Relaxed surfaces of Ra2Pa2O7 (Fd-3m)

Miller indices refer to the conventional cell with roughly a = 11.7 Å. A slab's termination, or an adsorbate's site, needn't be the most stable one. Unless it was free, the lattice is the bulk crystal's, which may come from another functional.

A (100) slab with Ra4O4 beyond the crystal's formula (O60Pa16Ra20), relaxed in r2SCAN:
96
Lattice="11.7435 0 0 0 11.7435 0 0 0 30.5993" pbc="T T F"
Ra 0.182 3.173 8.149
Ra 8.625 11.506 8.149
O 10.276 1.468 8.867
O 6.998 1.132 9.553
O 1.81 1.804 9.553
O 10.475 4.998 9.599
O 10.076 9.681 9.599
O 4.28 3.861 9.698
O 4.528 10.819 9.698
O 1.41 4.576 10.161
O 7.397 10.103 10.161
Ra 0.021 0.109 10.82
Ra 8.787 2.827 10.82
Pa 2.953 2.946 10.841
Pa 5.855 11.734 10.841
Ra 5.618 5.782 10.856
Ra 3.19 8.897 10.856
Pa 11.677 5.773 11.006
Pa 8.874 8.906 11.006
O 4.404 1.468 11.702
O 10.276 7.34 11.666
O 7.243 4.502 12.02
O 1.564 10.177 12.02
O 1.44 6.636 12.336
O 7.368 8.043 12.336
O 7.389 0.751 12.44
O 1.418 2.185 12.44
O 3.734 4.504 12.449
O 5.074 10.175 12.449
O 10.897 4.374 12.457
O 9.654 10.306 12.457
O 10.276 1.468 13.014
O 4.404 7.34 12.986
Ra 2.946 0.011 13.783
Pa 8.799 0.023 13.847
Pa 0.008 2.913 13.847
Ra 5.861 2.924 13.783
Ra 8.764 5.846 13.823
Pa 2.934 5.876 13.835
Ra 0.043 8.833 13.823
Pa 5.874 8.804 13.835
O 1.467 4.423 14.608
O 7.341 10.256 14.608
O 0.787 1.468 15.3
O 4.404 1.468 15.3
O 8.021 1.468 15.3
O 10.276 3.649 15.3
O 4.404 5.15 15.3
O 2.179 7.34 15.3
O 6.628 7.34 15.3
O 10.276 7.34 15.3
O 4.404 9.529 15.3
O 10.276 11.03 15.3
O 7.341 4.423 15.991
O 1.467 10.256 15.991
Pa 0.008 0.023 16.753
Ra 5.861 0.011 16.816
Ra 2.946 2.924 16.816
Pa 8.799 2.913 16.753
Ra 0.043 5.846 16.777
Pa 5.874 5.876 16.764
Pa 2.934 8.804 16.764
Ra 8.764 8.833 16.777
O 10.276 1.468 17.585
O 4.404 7.34 17.613
O 9.654 4.374 18.143
O 10.897 10.306 18.143
O 1.418 0.751 18.16
O 7.389 2.185 18.16
O 5.074 4.504 18.151
O 3.734 10.175 18.151
O 7.368 6.636 18.264
O 1.44 8.043 18.264
O 1.564 4.502 18.579
O 7.243 10.177 18.579
O 4.404 1.468 18.897
O 10.276 7.34 18.934
Pa 8.874 5.773 19.594
Pa 11.677 8.906 19.594
Ra 3.19 5.782 19.743
Ra 5.618 8.897 19.743
Ra 8.787 0.109 19.779
Ra 0.021 2.827 19.779
Pa 5.855 2.946 19.758
Pa 2.953 11.734 19.758
O 7.397 4.576 20.438
O 1.41 10.103 20.438
O 4.528 3.861 20.902
O 4.28 10.819 20.902
O 1.81 1.132 21.047
O 6.998 1.804 21.047
O 10.076 4.998 21
O 10.475 9.681 21
O 10.276 1.468 21.732
Ra 8.625 3.173 22.45
Ra 0.182 11.506 22.45

A (100) slab with Ra4O5 beyond the crystal's formula (O26Pa6Ra10, net moment 1.8 μB), relaxed in r2SCAN:
42
Lattice="8.3039 0 0 0 8.3039 0 0 0 27.6635" pbc="T T F"
Ra 4.344 0 8.197
Ra 8.112 0 8.197
O 2.076 0 9.011
O 4.599 2.186 9.578
O 7.856 2.186 9.578
O 4.599 6.118 9.578
O 7.856 6.118 9.578
O 6.228 0 10.086
Ra 2.076 1.983 10.872
Pa 6.228 2.081 10.87
Pa 6.228 6.223 10.87
Ra 2.076 6.321 10.872
O 6.228 4.152 11.681
O 4.65 1.578 12.43
O 7.806 1.578 12.43
O 2.076 4.152 12.402
O 4.65 6.726 12.43
O 7.806 6.726 12.43
O 2.076 0 12.937
Pa 0 0 13.832
Pa 4.152 0 13.832
Ra 0 4.152 13.832
Ra 4.152 4.152 13.832
O 6.228 0 14.726
O 0.498 1.578 15.233
O 3.654 1.578 15.233
O 0.498 6.726 15.233
O 3.654 6.726 15.233
O 6.228 4.152 15.262
O 2.076 4.152 15.982
Ra 6.228 1.983 16.791
Pa 2.076 2.081 16.793
Pa 2.076 6.223 16.793
Ra 6.228 6.321 16.791
O 2.076 0 17.578
O 0.447 2.186 18.085
O 3.705 2.186 18.085
O 0.447 6.118 18.085
O 3.705 6.118 18.085
O 6.228 0 18.652
Ra 0.192 0 19.467
Ra 3.96 0 19.467

A (100) slab with Ra4O6 beyond the crystal's formula (O62Pa16Ra20, net moment 3.8 μB), relaxed in r2SCAN:
98
Lattice="8.3039 0 0 0 16.6078 0 0 0 30.5993" pbc="T T F"
O 1.801 4.613 8.348
O 6.415 4.61 8.307
O 6.81 7.876 8.381
O 4.067 6.469 8.928
Pa 6.219 6.252 9.405
Ra 2.229 2.215 9.507
Ra 6.118 2.218 9.527
Pa 2.073 6.123 9.534
Ra 6.12 10.242 9.522
Ra 2.253 10.41 9.573
O 0.04 6.184 10.327
O 0.051 10.363 10.516
O 0.029 2.135 10.561
O 2.479 7.87 10.897
O 5.746 4.689 11.014
O 5.767 7.828 10.996
O 2.552 12.492 10.981
O 5.744 12.504 11.011
O 5.777 16.55 11.04
O 2.58 16.561 11.033
O 2.545 4.623 11.068
O 4.194 2.27 11.525
O 4.146 10.198 11.501
Pa 4.176 0.033 12.295
Ra 0.031 0.108 12.296
Ra 8.294 8.332 12.307
Pa 4.163 12.447 12.289
Ra 8.291 12.38 12.297
Ra 8.301 4.114 12.351
Pa 4.133 8.267 12.385
Pa 4.18 4.178 12.45
O 4.186 14.53 13.076
O 4.151 6.244 13.237
O 2.56 8.798 13.809
O 5.72 8.794 13.827
O 0.146 14.539 13.822
O 2.591 0.533 13.903
O 5.761 0.526 13.904
O 2.596 3.655 13.892
O 5.781 3.686 13.887
O 0.146 6.245 13.89
O 2.57 11.939 13.863
O 5.755 11.958 13.874
O 8.29 10.387 14.434
O 0.015 2.07 14.489
Pa 2.09 2.046 15.324
Pa 6.244 2.05 15.323
Ra 2.076 6.228 15.3
Ra 6.228 6.228 15.3
Pa 2.062 10.41 15.276
Pa 6.212 10.406 15.277
Ra 2.076 14.532 15.3
Ra 6.228 14.532 15.3
O 4.137 10.386 16.11
O 4.166 2.069 16.165
O 1.582 0.517 16.737
O 6.701 0.498 16.725
O 4.006 6.211 16.709
O 1.556 8.801 16.707
O 6.675 8.77 16.713
O 1.561 11.923 16.697
O 6.695 11.93 16.696
O 1.592 3.658 16.79
O 6.736 3.662 16.772
O 4.006 14.525 16.778
O 0.001 6.212 17.362
O 8.27 14.534 17.523
Pa 8.276 8.278 18.149
Pa 0.019 4.189 18.215
Ra 4.155 8.342 18.248
Pa 8.292 0.009 18.31
Ra 4.165 0.076 18.302
Ra 4.162 4.124 18.293
Ra 4.121 12.348 18.303
Pa 8.28 12.423 18.305
O 0.006 2.258 19.099
O 8.262 10.186 19.075
O 1.607 7.833 19.531
O 6.689 4.628 19.604
O 6.71 7.767 19.585
O 1.572 12.502 19.566
O 6.679 12.514 19.56
O 1.6 16.571 19.618
O 6.711 16.56 19.588
O 1.673 4.586 19.702
O 4.123 10.321 20.038
O 4.101 2.093 20.083
O 4.112 6.272 20.272
Ra 1.899 2.045 21.026
Ra 6.335 2.213 21.077
Pa 2.079 6.333 21.066
Ra 1.922 10.241 21.092
Ra 6.338 10.238 21.072
Pa 6.236 6.204 21.194
O 0.084 5.987 21.671
O 5.646 4.58 22.218
O 2.351 7.843 22.251
O 6.041 7.846 22.293

A (100) slab with Ra2O6 beyond the crystal's formula (O76Pa20Ra22), relaxed in r2SCAN:
118
Lattice="8.3039 0 0 0 16.6078 0 0 0 33.5352" pbc="T T F"
Ra 8.253 0.613 8.19
O 8.081 14.869 9.314
O 2.144 0.484 9.611
O 6.061 0.631 9.572
O 2.442 3.705 9.801
O 5.945 3.787 9.776
O 2.269 8.705 9.815
O 5.843 8.726 9.849
O 2.805 11.953 9.929
O 0.006 2.133 10.349
O 8.229 10.365 10.491
Ra 1.951 14.493 10.733
Ra 2.035 6.172 10.805
Ra 6.327 6.207 10.815
Ra 6.269 14.839 10.751
Pa 2.104 2.099 10.916
Pa 6.199 2.196 10.931
Pa 2.091 10.352 10.865
Pa 6.209 10.222 11.02
O 4.149 2.042 11.852
O 4.209 10.336 11.857
O 4.294 14.575 11.985
O 4.176 6.227 12.113
O 6.65 11.959 12.371
O 1.601 0.453 12.498
O 6.71 0.467 12.454
O 1.572 11.984 12.466
O 1.597 3.707 12.554
O 6.717 3.778 12.561
O 6.698 8.734 12.563
O 1.611 8.817 12.556
O 0.061 6.262 13.027
O 8.285 14.524 12.97
Ra 4.136 12.477 13.71
Pa 8.299 0.01 13.815
Ra 4.151 4.214 13.785
Ra 4.138 8.237 13.796
Pa 8.277 12.451 13.775
Ra 4.136 16.605 13.779
Pa 0.019 4.176 13.884
Pa 0.039 8.304 13.888
O 8.3 10.398 14.643
O 0.009 2.073 14.651
O 6.704 12.959 15.246
O 1.567 12.96 15.268
O 1.59 16.115 15.297
O 6.706 16.097 15.287
O 4.302 2.096 15.415
O 1.611 4.67 15.381
O 6.749 4.682 15.386
O 1.622 7.823 15.383
O 6.769 7.795 15.381
O 4.298 10.404 15.387
O 4.132 14.521 15.915
O 4.171 6.242 16.031
Pa 2.055 14.522 16.713
Pa 6.207 14.524 16.714
Ra 2.076 2.076 16.768
Ra 6.228 2.076 16.768
Pa 2.097 6.238 16.822
Pa 6.249 6.236 16.821
Ra 2.076 10.38 16.768
Ra 6.228 10.38 16.768
O 8.284 14.518 17.504
O 0.02 6.238 17.621
O 8.154 2.055 18.121
O 8.158 10.356 18.149
O 5.707 16.078 18.149
O 2.562 4.644 18.238
O 5.75 4.662 18.248
O 2.529 12.937 18.152
O 5.687 12.965 18.154
O 2.541 16.09 18.154
O 2.585 7.8 18.268
O 5.752 7.801 18.289
O 4.143 2.079 18.884
O 4.155 10.362 18.892
Pa 4.113 12.456 19.647
Pa 4.157 4.142 19.72
Ra 0.014 12.523 19.739
Ra 0.001 16.546 19.75
Pa 4.133 16.584 19.652
Ra 0.016 4.155 19.757
Ra 0.016 8.283 19.826
Pa 4.179 8.309 19.76
O 4.091 14.498 20.508
O 4.17 6.236 20.565
O 2.555 0.445 20.981
O 5.738 0.374 20.975
O 2.551 3.699 21.037
O 2.541 11.942 20.979
O 5.758 12.025 20.972
O 5.746 3.685 21.082
O 2.579 8.776 21.069
O 5.806 8.801 21.165
O 8.28 14.533 21.422
O 8.162 6.184 21.55
O 0.003 2.11 21.683
O 8.247 10.424 21.678
Pa 6.247 10.538 22.515
Pa 6.257 1.956 22.604
Pa 2.048 2.053 22.619
Pa 2.061 10.408 22.67
Ra 2.116 14.588 22.73
Ra 6.128 14.553 22.72
Ra 6.187 5.921 22.784
Ra 2.201 6.267 22.802
O 4.227 10.395 23.044
O 4.146 2.019 23.187
O 1.347 8.807 23.607
O 1.71 0.447 23.734
O 6.613 12.033 23.686
O 1.883 12.055 23.72
O 6.51 0.365 23.759
O 2.008 3.668 23.924
O 6.394 3.521 23.964
O 4.375 5.891 24.222
Ra 4.203 3.539 25.346

A (100) slab with Ra2O6 beyond the crystal's formula (O76Pa20Ra22), relaxed in r2SCAN:
118
Lattice="8.3039 0 0 0 16.6078 0 0 0 33.5352" pbc="T T F"
Ra 8.254 0.609 8.172
O 8.051 14.865 9.276
O 2.137 0.473 9.607
O 6.059 0.623 9.572
O 2.438 3.703 9.802
O 5.905 3.797 9.792
O 2.298 8.694 9.83
O 5.883 8.716 9.845
O 2.748 11.979 9.912
O 8.301 2.151 10.297
O 8.238 10.427 10.431
Ra 1.939 14.486 10.743
Ra 6.281 14.827 10.738
Ra 2.032 6.174 10.807
Ra 6.333 6.217 10.813
Pa 2.093 2.095 10.911
Pa 6.199 2.193 10.926
Pa 2.094 10.355 10.862
Pa 6.231 10.229 11.001
O 4.144 2.051 11.836
O 4.218 10.317 11.836
O 4.345 14.565 11.98
O 4.178 6.226 12.112
O 6.718 0.467 12.441
O 6.667 11.966 12.365
O 1.594 0.458 12.487
O 1.588 3.702 12.547
O 1.596 8.82 12.549
O 1.575 11.978 12.473
O 6.72 3.763 12.553
O 6.715 8.741 12.556
O 0.058 6.255 13.028
O 8.296 14.527 12.966
Ra 4.139 12.465 13.703
Ra 4.137 0 13.771
Pa 8.297 0.009 13.816
Ra 4.146 4.209 13.777
Ra 4.141 8.25 13.784
Pa 8.278 12.449 13.781
Pa 0.016 4.173 13.884
Pa 0.037 8.304 13.891
O 0.011 2.069 14.656
O 8.302 10.4 14.653
O 6.706 12.961 15.248
O 4.295 10.405 15.33
O 1.567 12.963 15.271
O 1.591 16.115 15.292
O 6.705 16.098 15.283
O 4.305 2.103 15.357
O 1.609 4.666 15.381
O 6.749 4.68 15.384
O 1.623 7.821 15.381
O 6.765 7.794 15.38
O 4.133 14.523 15.917
O 4.171 6.238 16.033
Pa 2.055 14.523 16.715
Pa 6.208 14.524 16.715
Ra 2.076 2.076 16.768
Ra 6.228 2.076 16.768
Pa 2.097 6.237 16.82
Pa 6.248 6.236 16.82
Ra 2.076 10.38 16.768
Ra 6.228 10.38 16.768
O 8.285 14.522 17.502
O 0.019 6.237 17.618
O 8.151 2.049 18.178
O 2.561 4.644 18.243
O 8.161 10.355 18.205
O 2.529 12.938 18.155
O 5.691 12.966 18.155
O 2.543 16.094 18.155
O 5.707 16.079 18.152
O 5.751 4.662 18.252
O 2.585 7.797 18.265
O 5.75 7.799 18.287
O 4.14 2.083 18.879
O 4.154 10.36 18.883
Pa 4.115 12.456 19.645
Pa 4.158 4.143 19.719
Pa 4.136 16.587 19.651
Ra 0.015 4.152 19.764
Ra 0.013 8.294 19.833
Pa 4.177 8.311 19.755
Ra 0.011 12.509 19.751
Ra 0.006 16.551 19.758
O 4.094 14.505 20.507
O 4.159 6.232 20.569
O 2.564 0.45 20.989
O 5.735 0.389 20.982
O 2.558 3.694 21.049
O 2.556 11.939 20.986
O 5.74 12.019 20.979
O 5.738 3.685 21.094
O 2.577 8.781 21.062
O 5.789 8.794 21.17
O 8.278 14.533 21.423
O 8.111 6.194 21.555
O 0.008 2.101 21.699
O 8.238 10.442 21.699
Pa 6.225 10.53 22.534
Pa 6.257 1.959 22.609
Pa 2.059 2.057 22.624
Pa 2.058 10.405 22.673
Ra 6.122 14.543 22.722
Ra 2.12 14.585 22.729
Ra 6.174 5.933 22.797
Ra 2.213 6.274 22.793
O 4.218 10.333 23.104
O 4.155 2.001 23.239
O 1.404 8.781 23.623
O 1.714 0.449 23.733
O 6.551 0.355 23.743
O 6.572 12.043 23.69
O 1.854 12.066 23.706
O 2.015 3.679 23.928
O 6.397 3.529 23.964
O 4.405 5.895 24.259
Ra 4.202 3.543 25.363

A (100) slab with Ra2O6 beyond the crystal's formula (O76Pa20Ra22, net moment 2 μB), relaxed in r2SCAN:
118
Lattice="8.3039 0 0 0 16.6078 0 0 0 33.5352" pbc="T T F"
Ra 8.246 0.61 8.146
O 8.093 14.854 9.127
O 2.157 0.488 9.603
O 6.064 0.623 9.574
O 2.466 3.715 9.81
O 5.911 3.797 9.791
O 2.314 8.688 9.838
O 5.912 8.727 9.835
O 2.723 11.973 9.905
O 0.01 2.145 10.275
O 8.27 10.448 10.414
Ra 1.935 14.504 10.741
Ra 6.305 14.792 10.747
Ra 2.023 6.164 10.835
Ra 6.316 6.218 10.809
Pa 2.094 2.095 10.908
Pa 6.208 2.188 10.917
Pa 2.095 10.352 10.882
Pa 6.252 10.232 10.994
O 4.138 2.076 11.821
O 4.219 10.311 11.818
O 4.259 14.576 12.006
O 4.17 6.228 12.1
O 6.732 0.467 12.44
O 6.684 11.965 12.356
O 1.581 0.468 12.468
O 1.586 3.696 12.534
O 6.731 3.758 12.548
O 1.601 8.835 12.53
O 1.586 11.951 12.468
O 6.728 8.742 12.554
O 0.066 6.257 13.036
O 0.001 14.518 12.974
Ra 4.154 12.482 13.683
Ra 4.139 16.596 13.743
Pa 8.297 0.01 13.818
Ra 4.161 4.211 13.771
Ra 4.157 8.248 13.779
Pa 8.286 12.447 13.785
Pa 0.018 4.169 13.885
Pa 0.038 8.303 13.893
O 0.013 2.071 14.659
O 0 10.396 14.652
O 6.713 12.962 15.247
O 4.297 2.085 15.35
O 4.299 10.411 15.341
O 1.568 12.958 15.271
O 1.588 16.115 15.291
O 6.707 16.096 15.285
O 1.611 4.666 15.377
O 6.747 4.681 15.378
O 1.625 7.823 15.373
O 6.763 7.793 15.376
O 4.132 14.522 15.927
O 4.17 6.239 16.036
Pa 2.056 14.525 16.715
Pa 6.208 14.525 16.715
Ra 2.076 2.076 16.768
Ra 6.228 2.076 16.768
Pa 2.096 6.235 16.82
Pa 6.247 6.234 16.82
Ra 2.076 10.38 16.768
Ra 6.228 10.38 16.768
O 8.286 14.521 17.499
O 0.02 6.238 17.608
O 8.158 2.067 18.185
O 2.564 4.645 18.244
O 8.156 10.348 18.194
O 2.527 12.937 18.162
O 5.693 12.967 18.159
O 2.541 16.094 18.158
O 5.709 16.079 18.157
O 5.748 4.664 18.251
O 2.583 7.801 18.264
O 5.742 7.798 18.288
O 4.139 2.081 18.877
O 4.152 10.363 18.884
Pa 4.114 12.457 19.642
Pa 4.159 4.142 19.717
Pa 4.17 8.313 19.75
Pa 4.134 16.591 19.65
Ra 0.013 4.164 19.793
Ra 8.299 12.511 19.756
Ra 8.295 16.549 19.764
Ra 8.302 8.278 19.852
O 4.086 14.503 20.499
O 4.15 6.242 20.561
O 5.725 0.394 20.987
O 2.566 0.456 21.001
O 2.551 11.924 21.005
O 5.728 12.018 20.981
O 2.571 3.684 21.067
O 5.723 3.685 21.095
O 2.566 8.809 21.068
O 5.772 8.795 21.179
O 8.286 14.531 21.435
O 8.197 6.184 21.529
O 0.014 2.076 21.714
O 8.237 10.449 21.717
Pa 6.204 10.528 22.541
Pa 6.248 1.964 22.618
Pa 2.058 2.057 22.627
Pa 2.057 10.407 22.653
Ra 6.14 14.541 22.726
Ra 2.129 14.595 22.7
Ra 6.151 5.967 22.788
Ra 2.217 6.256 22.794
O 4.186 10.311 23.121
O 4.142 2.007 23.26
O 1.429 8.787 23.63
O 1.686 0.437 23.725
O 6.544 0.355 23.744
O 6.543 12.032 23.7
O 1.838 12.072 23.697
O 1.995 3.664 23.932
O 6.392 3.529 23.961
O 4.363 5.905 24.409
Ra 4.21 3.542 25.389

A (100) slab with Ra6O9 beyond the crystal's formula (O58Pa14Ra20, net moment 3.9 μB), relaxed in r2SCAN:
92
Lattice="11.7435 0 0 0 11.7435 0 0 0 30.5993" pbc="T T F"
O 7.097 1.884 8.278
O 4.82 4.161 8.278
Pa 5.906 2.97 9.469
Ra 8.66 0.017 9.568
Ra 0.197 3.078 9.63
Ra 2.953 5.725 9.568
Ra 6.014 9.004 9.63
O 7.177 4.241 10.4
O 10.289 1.552 10.556
O 4.488 7.353 10.556
O 6.611 1.45 10.918
O 4.386 3.675 10.918
O 10.643 4.824 11.025
O 7.76 7.707 11.025
O 1.903 1.695 11.081
O 1.104 7.143 11.061
O 10.079 9.911 11.061
O 4.631 10.711 11.081
O 1.622 4.432 11.541
O 7.368 10.43 11.541
Ra 8.888 3.062 12.204
Ra 5.997 5.952 12.204
Pa 0.064 5.919 12.321
Pa 8.854 8.872 12.321
Ra 11.665 0.086 12.358
Pa 2.904 2.887 12.404
Ra 3.022 8.729 12.358
Pa 5.823 11.711 12.404
O 10.318 7.382 13.134
O 4.352 1.416 13.231
O 7.309 0.776 13.851
O 1.407 2.179 13.905
O 3.712 4.373 13.851
O 10.967 4.451 13.879
O 1.503 6.69 13.916
O 7.387 8.031 13.879
O 5.115 10.214 13.905
O 9.625 10.311 13.916
O 1.546 10.353 13.859
O 7.614 4.678 14.059
O 10.243 1.483 14.458
O 4.419 7.307 14.458
Ra 2.936 0 15.3
Pa 8.808 0 15.3
Ra 5.863 2.927 15.285
Pa 11.7 2.98 15.3
Pa 2.936 5.872 15.3
Ra 8.808 5.872 15.3
Ra 0.009 8.817 15.315
Pa 5.915 8.764 15.3
O 1.453 4.436 16.141
O 7.372 10.26 16.141
O 10.001 7.065 16.54
O 4.326 1.39 16.74
O 7.99 1.432 16.683
O 0.757 1.529 16.695
O 10.228 3.712 16.721
O 4.368 5.054 16.683
O 6.648 7.292 16.721
O 2.16 7.371 16.748
O 4.465 9.565 16.695
O 10.306 10.968 16.748
O 1.52 10.327 17.368
O 7.297 4.362 17.465
Pa 0.049 0.032 18.196
Ra 2.85 3.014 18.241
Pa 2.968 8.856 18.196
Ra 5.95 11.657 18.241
Pa 8.761 2.872 18.278
Pa 5.808 5.825 18.278
Ra 11.618 5.792 18.395
Ra 8.727 8.682 18.395
O 10.247 1.314 19.058
O 4.25 7.311 19.058
O 1.241 1.033 19.519
O 7.536 1.832 19.538
O 4.768 4.601 19.538
O 3.969 10.048 19.519
O 9.855 4.037 19.575
O 6.972 6.919 19.575
O 1.486 8.069 19.681
O 11.005 10.294 19.681
O 1.384 4.39 20.043
O 7.326 10.191 20.043
O 10.438 7.502 20.199
Ra 11.601 2.739 20.969
Ra 2.919 6.019 21.031
Ra 5.675 8.665 20.969
Ra 8.955 11.726 21.031
Pa 11.709 8.774 21.131
O 1.052 7.583 22.322
O 10.518 9.859 22.322

A (100) slab with Ra4 beyond the crystal's formula (O56Pa16Ra20, net moment 4.2 μB), relaxed in r2SCAN:
92
Lattice="11.7435 0 0 0 11.7435 0 0 0 30.5993" pbc="T T F"
Ra 0.22 3.156 8.13
Ra 8.587 11.523 8.13
O 10.276 1.468 8.866
O 6.896 1.181 9.603
O 1.911 1.755 9.603
O 10.563 4.847 9.603
O 9.988 9.832 9.603
O 1.553 4.489 10.175
O 7.255 10.191 10.175
Ra 11.692 0.051 10.813
Ra 8.859 2.884 10.813
Ra 5.789 5.954 10.901
Ra 3.018 8.725 10.901
Pa 5.969 0.03 10.976
Pa 2.838 2.906 10.976
Pa 11.713 5.774 10.976
Pa 8.838 8.905 10.976
O 4.404 1.468 11.613
O 10.276 7.34 11.613
O 7.243 4.501 12.018
O 1.565 10.179 12.018
O 3.745 4.426 12.325
O 1.49 6.681 12.325
O 7.318 7.999 12.325
O 5.063 10.254 12.325
O 7.36 0.817 12.447
O 1.448 2.119 12.447
O 10.926 4.384 12.447
O 9.625 10.296 12.447
O 4.404 7.34 12.944
O 10.276 1.468 13.011
Ra 5.878 2.961 13.817
Pa 2.937 5.872 13.832
Ra 8.782 5.866 13.817
Ra 0.025 8.814 13.817
Pa 5.871 8.807 13.832
Ra 2.93 11.718 13.817
Pa 8.819 0.012 13.865
Pa 11.732 2.924 13.865
O 1.47 4.406 14.611
O 7.338 10.274 14.611
O 0.773 1.468 15.3
O 4.404 1.468 15.3
O 8.035 1.468 15.3
O 10.276 3.709 15.3
O 4.404 5.112 15.3
O 2.176 7.34 15.3
O 6.631 7.34 15.3
O 10.276 7.34 15.3
O 4.404 9.567 15.3
O 10.276 10.971 15.3
O 7.338 4.406 15.989
O 1.47 10.274 15.989
Pa 11.732 0.012 16.735
Pa 8.819 2.924 16.735
Ra 2.93 2.961 16.782
Ra 0.025 5.866 16.782
Pa 5.871 5.872 16.767
Pa 2.937 8.807 16.767
Ra 8.782 8.814 16.782
Ra 5.878 11.718 16.782
O 10.276 1.468 17.588
O 4.404 7.34 17.655
O 1.448 0.817 18.152
O 7.36 2.119 18.152
O 9.625 4.384 18.152
O 10.926 10.296 18.152
O 5.063 4.426 18.274
O 7.318 6.681 18.274
O 1.49 7.999 18.274
O 3.745 10.254 18.274
O 1.565 4.501 18.582
O 7.243 10.179 18.582
O 4.404 1.468 18.986
O 10.276 7.34 18.986
Pa 2.838 0.03 19.623
Pa 5.969 2.906 19.623
Pa 8.838 5.774 19.623
Pa 11.713 8.905 19.623
Ra 3.018 5.954 19.698
Ra 5.789 8.725 19.698
Ra 8.859 0.051 19.786
Ra 11.692 2.884 19.786
O 7.255 4.489 20.425
O 1.553 10.191 20.425
O 1.911 1.181 20.997
O 6.896 1.755 20.997
O 9.988 4.847 20.997
O 10.563 9.832 20.997
O 10.276 1.468 21.733
Ra 8.587 3.156 22.469
Ra 0.22 11.523 22.469
